Relaxed structures from a DFT study of Ga on Si's site in SiC (P63mc); 4H polytype, on the Si site with 4 C at 1.89 to 1.90 Å

They can include metastable forms, forms that only their symmetry keeps from distorting, and reference structures, such as a clean host or a free molecule. Many lattices were held, and may come from another functional. Learned potentials proposed many of the starting structures, and made any amorphous part.

A supercell with the defect (80 C, 1 Ga and 79 Si atoms, charge -1), relaxed in r2SCAN:
160
Lattice="-6.1558 10.6622 0 7.6948 -2.6655 -10.0772 -12.3116 -5.3311 0" pbc="T T T"
Si -4.608 2.67 -10.065
Si -1.547 2.67 -10.064
Si -3.077 5.321 -10.065
C -6.156 -5.33 -8.19
C -3.077 -5.331 -8.19
C -7.694 -2.666 -8.189
C -4.616 -2.663 -8.19
C -1.539 -2.665 -8.19
C 1.539 -2.665 -8.189
C 4.616 -2.666 -8.192
C -9.234 0 -8.189
C -6.159 0.001 -8.193
C -3.076 0.004 -8.194
C 0 0.001 -8.188
C 3.075 0.001 -8.193
C -10.774 2.667 -8.189
C -7.696 2.663 -8.193
C -4.627 2.66 -8.172
C -1.528 2.661 -8.17
C 1.54 2.665 -8.188
C -6.153 5.332 -8.195
C -3.077 5.342 -8.171
C 0 5.332 -8.19
Si -4.617 -6.218 -7.553
Si -6.155 -3.553 -7.553
Si -3.078 -3.554 -7.553
Si -0.001 -3.555 -7.559
Si -7.695 -0.889 -7.558
Si -4.617 -0.881 -7.564
Si -1.541 -0.887 -7.559
Si 1.536 -0.889 -7.559
Si 4.612 -0.89 -7.563
Si -9.235 1.778 -7.558
Si -6.159 1.776 -7.552
Si -3.078 1.78 -7.555
Si 3.078 1.777 -7.558
Si -7.69 4.44 -7.564
Si -4.616 4.442 -7.556
Si -1.54 4.443 -7.554
Si 1.537 4.443 -7.558
Si -3.079 7.11 -7.551
Si -0.002 7.109 -7.558
Si 0.002 1.776 -7.55
C -7.707 -6.225 -5.68
C -9.234 -3.554 -5.663
C -6.155 -3.554 -5.663
C -3.08 -3.554 -5.663
C -10.773 -0.888 -5.662
C -7.696 -0.889 -5.663
C -4.618 -0.875 -5.68
C -1.542 -0.887 -5.664
C 1.533 -0.889 -5.664
C -12.313 1.779 -5.663
C -9.235 1.778 -5.663
C -6.159 1.776 -5.661
C -3.076 1.78 -5.661
C 0.003 1.776 -5.656
C -10.774 4.445 -5.663
C -7.685 4.437 -5.681
C -4.615 4.443 -5.661
C -1.537 4.445 -5.658
C -6.158 7.108 -5.664
C -3.082 7.11 -5.658
Si -6.169 -5.338 -5.032
Si -10.77 -2.666 -5.036
Si -7.69 -2.668 -5.035
Si -4.616 -2.65 -5.032
Si -1.544 -2.668 -5.036
Si -12.31 0.003 -5.037
Si -9.232 0.001 -5.038
Si -6.155 0.002 -5.037
Si -3.08 0.003 -5.039
Si -0.003 -0.001 -5.036
Si 3.075 -0.003 -5.039
Si -10.773 2.672 -5.035
Si -7.693 2.667 -5.037
Si -4.618 2.665 -5.039
Si -1.537 2.668 -5.037
Si -9.221 5.325 -5.032
Si -6.155 5.329 -5.039
Si -3.078 5.332 -5.037
Si -4.621 7.996 -5.037
Si -1.543 7.998 -5.037
C -9.256 -5.332 -3.151
C -4.615 -2.562 -3.188
C -6.163 0.011 -3.15
C -4.615 2.665 -3.15
C -12.404 5.277 -3.187
C -9.143 5.281 -3.187
C -6.136 5.331 -3.15
C -10.772 -2.665 -3.148
C -7.693 -2.668 -3.149
C -12.308 0.002 -3.149
C -9.234 -0.001 -3.149
C -3.069 0.018 -3.15
C -0.007 -0.001 -3.148
C -13.861 2.648 -3.15
C -10.773 2.668 -3.149
C -7.688 2.653 -3.15
C -1.534 2.671 -3.148
C -3.074 5.326 -3.149
C -7.697 7.995 -3.149
C -4.621 7.995 -3.149
Si -7.699 -4.458 -2.529
Si -10.78 -4.445 -2.52
Si -12.307 -1.774 -2.519
Si -9.228 -1.78 -2.52
Si -6.143 -1.769 -2.529
Si -3.088 -1.768 -2.529
Si -13.851 0.883 -2.52
Si -10.77 0.895 -2.52
Si -7.692 0.889 -2.521
Si -4.617 0.888 -2.523
Si -1.539 0.895 -2.52
Si -15.393 3.552 -2.523
Si -12.325 3.558 -2.528
Si -9.219 3.561 -2.529
Si -6.155 3.553 -2.523
Si -3.077 3.552 -2.52
Ga -10.773 6.219 -2.516
Si -7.691 6.205 -2.529
Si -4.61 6.216 -2.52
Si -6.163 8.881 -2.519
C -10.773 -4.443 -0.624
C -12.31 -1.776 -0.624
C -9.232 -1.777 -0.624
C -6.151 -1.777 -0.626
C -13.85 0.887 -0.624
C -10.771 0.889 -0.624
C -7.693 0.889 -0.623
C -4.617 0.888 -0.625
C -1.539 0.89 -0.623
C -15.391 3.553 -0.628
C -12.313 3.555 -0.626
C -9.231 3.557 -0.626
C -6.155 3.554 -0.626
C -3.077 3.553 -0.624
C -13.849 6.217 -0.626
C -7.694 6.218 -0.625
C -4.615 6.219 -0.623
C -9.235 8.885 -0.626
C -6.156 8.885 -0.623
C -10.772 6.219 -0.511
Si -10.771 -2.666 0
Si -7.688 -2.668 -0.008
Si -12.309 0.001 0
Si -9.233 0 -0.001
Si -6.155 -0.005 -0.003
Si -3.079 -0.005 -0.004
Si -0.001 0 0
Si -13.848 2.668 -0.005
Si -10.771 2.672 -0.008
Si -7.698 2.668 -0.003
Si -4.619 2.665 -0.003
Si -1.538 2.666 0.001
Si -15.386 5.33 -0.005
Si -6.159 5.332 -0.002
Si -3.077 5.331 0
Si -7.7 7.994 -0.006
Si -4.617 7.996 -0.002
